Relaxed structures: Pm-3n Nb3Te(111) on P63/mmc Ru(0001)

1 cell of Nb3Te(111) on 7 of Ru(0001), with [10-1] along [5-4-10]; the film is strained by −3.9% and −3.9% in the plane and +3.3% along its normal. The learned potential PET-MAD placed the film on the substrate, for up to three pairs of terminations. DFT then relaxed up to 6 Å on each side of the interface, with the rest of the substrate held and the rest of the film rigid, and the same atoms of each slab alone.

The interface (24 Nb, 42 Ru and 8 Te atoms), relaxed in r2SCAN+rVV10:
74
Lattice="-1.3496 7.0126 0 -5.3983 -4.6751 0 0 0 38.4" pbc="T T F"
Ru -5.397 -3.118 7.061
Ru -4.048 -0.78 7.061
Ru -1.349 -0.78 7.061
Ru -5.397 1.557 7.061
Ru -2.698 1.557 7.061
Ru -4.048 3.895 7.061
Ru -1.349 3.895 7.061
Ru -5.398 -1.558 9.114
Ru -2.699 -1.558 9.114
Ru -4.049 0.779 9.114
Ru -1.349 0.78 9.114
Ru -5.398 3.117 9.114
Ru -2.699 3.117 9.114
Ru -1.349 5.455 9.114
Ru -5.399 -3.118 11.265
Ru -4.049 -0.78 11.265
Ru -1.35 -0.78 11.265
Ru -5.399 1.557 11.265
Ru -2.7 1.557 11.265
Ru -4.049 3.895 11.265
Ru -1.35 3.895 11.265
Ru -5.414 -1.557 13.402
Ru -2.703 -1.56 13.39
Ru -4.052 0.772 13.394
Ru -1.347 0.785 13.405
Ru -5.399 3.121 13.395
Ru -2.699 3.104 13.404
Ru -1.359 5.455 13.394
Ru -5.384 -3.115 15.545
Ru -4.016 -0.808 15.492
Ru -1.391 -0.8 15.493
Ru -2.704 1.541 15.546
Ru -5.4 1.557 15.477
Ru -4.046 3.937 15.492
Ru -1.364 3.904 15.546
Ru -5.354 -1.534 17.628
Ru -4.089 0.716 17.575
Ru -1.35 0.724 17.634
Ru -5.332 3.116 17.573
Ru -2.749 3.146 17.633
Ru -1.389 5.513 17.572
Ru -2.708 -1.554 18.542
Nb -5.163 -3.037 19.679
Nb -2.761 1.319 19.677
Nb -1.538 4.074 19.679
Te -5.403 1.565 20.48
Nb -4.341 -1.015 21.134
Nb -1.423 -0.407 21.133
Nb -3.702 3.775 21.132
Te -1.355 2.343 22.007
Nb -4.364 -3.703 22.769
Nb -3.735 0.959 22.772
Nb -1.359 5.098 22.768
Te -2.703 -1.555 23.539
Nb -5.415 -1.176 24.34
Nb -1.021 0.607 24.339
Nb -3.022 2.921 24.34
Te -5.402 1.563 25.131
Nb -4.04 -2.715 25.902
Nb -3.04 0.186 25.902
Nb -2.377 4.881 25.901
Te -1.353 2.344 26.691
Nb -5.064 -0.159 27.49
Nb -0.314 -0.205 27.488
Nb -4.08 2.716 27.487
Te -2.704 -1.555 28.15
Nb -5.048 -2.863 29.009
Nb -2.663 1.132 29.011
Nb -1.749 4.082 29.011
Te -5.403 1.565 29.918
Nb -4.241 -0.957 30.49
Nb -1.423 -0.52 30.491
Nb -3.8 3.833 30.494
Te -1.348 2.342 31.444

The strained slab of Pm-3n Nb3Te(111) alone (24 Nb and 8 Te atoms), relaxed in r2SCAN+rVV10:
32
Lattice="-1.3496 7.0126 0 -5.3983 -4.6751 0 0 0 25.6" pbc="T T F"
Nb -5.301 -3.01 6.912
Nb -2.667 1.433 6.908
Nb -1.487 3.93 6.908
Te -5.404 1.56 7.48
Nb -4.388 -1.049 8.38
Nb -1.426 -0.348 8.383
Nb -3.649 3.745 8.387
Te -1.354 2.34 9.263
Nb -4.371 -3.733 9.935
Nb -3.757 0.98 9.935
Nb -1.333 5.1 9.933
Te -2.705 -1.556 10.717
Nb -5.417 -1.176 11.531
Nb -1.02 0.605 11.531
Nb -3.025 2.916 11.533
Te -5.403 1.561 12.322
Nb -4.042 -2.717 13.092
Nb -3.042 0.184 13.093
Nb -2.379 4.879 13.092
Te -1.355 2.342 13.881
Nb -5.066 -0.161 14.681
Nb -0.316 -0.207 14.678
Nb -4.081 2.714 14.678
Te -2.705 -1.557 15.341
Nb -5.05 -2.865 16.2
Nb -2.664 1.13 16.201
Nb -1.75 4.08 16.202
Te -5.405 1.563 17.109
Nb -4.242 -0.959 17.681
Nb -1.425 -0.522 17.682
Nb -3.802 3.831 17.685
Te -1.35 2.34 18.635

The interface (24 Nb, 42 Ru and 8 Te atoms), relaxed in r2SCAN+rVV10:
74
Lattice="-1.3496 7.0126 0 -5.3983 -4.6751 0 0 0 38.4" pbc="T T F"
Ru -5.397 -3.118 7.279
Ru -4.048 -0.78 7.279
Ru -1.349 -0.78 7.279
Ru -5.397 1.557 7.279
Ru -2.698 1.557 7.279
Ru -4.048 3.895 7.279
Ru -1.349 3.895 7.279
Ru -5.398 -1.558 9.332
Ru -2.699 -1.558 9.332
Ru -4.049 0.779 9.332
Ru -1.349 0.78 9.332
Ru -5.398 3.117 9.332
Ru -2.699 3.117 9.332
Ru -1.349 5.455 9.332
Ru -5.399 -3.118 11.483
Ru -4.049 -0.78 11.483
Ru -1.35 -0.78 11.483
Ru -5.399 1.557 11.483
Ru -2.7 1.557 11.483
Ru -4.049 3.895 11.483
Ru -1.35 3.895 11.483
Ru -5.402 -1.558 13.627
Ru -2.702 -1.559 13.63
Ru -4.051 0.777 13.628
Ru -1.35 0.779 13.625
Ru -5.401 3.119 13.628
Ru -2.702 3.114 13.629
Ru -1.354 5.453 13.628
Ru -5.399 -3.102 15.739
Ru -4.044 -0.796 15.745
Ru -1.371 -0.774 15.742
Ru -2.689 1.549 15.737
Ru -5.399 1.558 15.705
Ru -4.037 3.911 15.745
Ru -1.365 3.891 15.739
Ru -3.999 0.751 17.787
Ru -5.401 3.178 17.786
Ru -1.404 5.428 17.786
Ru -5.416 -1.552 17.865
Ru -2.7 -1.558 17.871
Ru -1.34 0.789 17.866
Ru -2.699 3.103 17.869
Te -5.399 1.559 19.853
Nb -5.107 -2.749 20.17
Nb -2.527 1.125 20.171
Nb -1.814 3.965 20.168
Te -2.701 -1.556 21.124
Nb -5.137 -0.199 22.01
Nb -0.312 -0.127 22.005
Nb -4.008 2.671 22.006
Te -1.352 2.339 22.675
Nb -4.03 -2.717 23.51
Nb -3.042 0.171 23.512
Nb -2.384 4.886 23.512
Te -5.4 1.56 24.311
Nb -5.419 -1.187 25.081
Nb -1.022 0.611 25.081
Nb -3.011 2.917 25.082
Te -2.702 -1.558 25.883
Nb -4.382 -3.711 26.648
Nb -3.726 0.974 26.649
Nb -1.346 5.075 26.65
Te -1.353 2.337 27.439
Nb -4.363 -0.984 28.247
Nb -1.376 -0.408 28.25
Nb -3.717 3.732 28.247
Te -5.402 1.562 28.871
Nb -5.09 -2.987 29.765
Nb -2.75 1.223 29.765
Nb -1.619 4.105 29.767
Te -2.706 -1.561 30.7
Nb -5.017 -0.011 31.229
Nb -4.235 2.674 31.227
Nb -1.562 6.681 31.221

The strained slab of Pm-3n Nb3Te(111) alone (24 Nb and 8 Te atoms), relaxed in r2SCAN+rVV10:
32
Lattice="-1.3496 7.0126 0 -5.3983 -4.6751 0 0 0 25.6" pbc="T T F"
Te -5.403 1.552 6.937
Nb -5.164 -2.79 7.892
Nb -2.528 1.199 7.89
Nb -1.756 3.924 7.894
Te -2.7 -1.555 8.431
Nb -0.314 -0.143 9.349
Nb -4.018 2.679 9.348
Nb -5.121 -0.201 9.355
Te -1.349 2.335 10.212
Nb -4.011 -2.707 10.906
Nb -3.037 0.152 10.902
Nb -2.398 4.887 10.905
Te -5.398 1.557 11.672
Nb -5.413 -1.18 12.496
Nb -1.012 0.601 12.497
Nb -3.019 2.912 12.495
Te -2.698 -1.56 13.288
Nb -4.379 -3.713 14.053
Nb -3.723 0.972 14.054
Nb -1.343 5.073 14.055
Te -1.35 2.335 14.845
Nb -4.359 -0.986 15.652
Nb -1.373 -0.41 15.655
Nb -3.713 3.73 15.653
Te -5.398 1.56 16.276
Nb -5.086 -2.989 17.17
Nb -2.747 1.221 17.17
Nb -1.616 4.103 17.172
Te -2.703 -1.563 18.105
Nb -5.013 -0.013 18.634
Nb -4.231 2.672 18.632
Nb -1.559 6.679 18.626
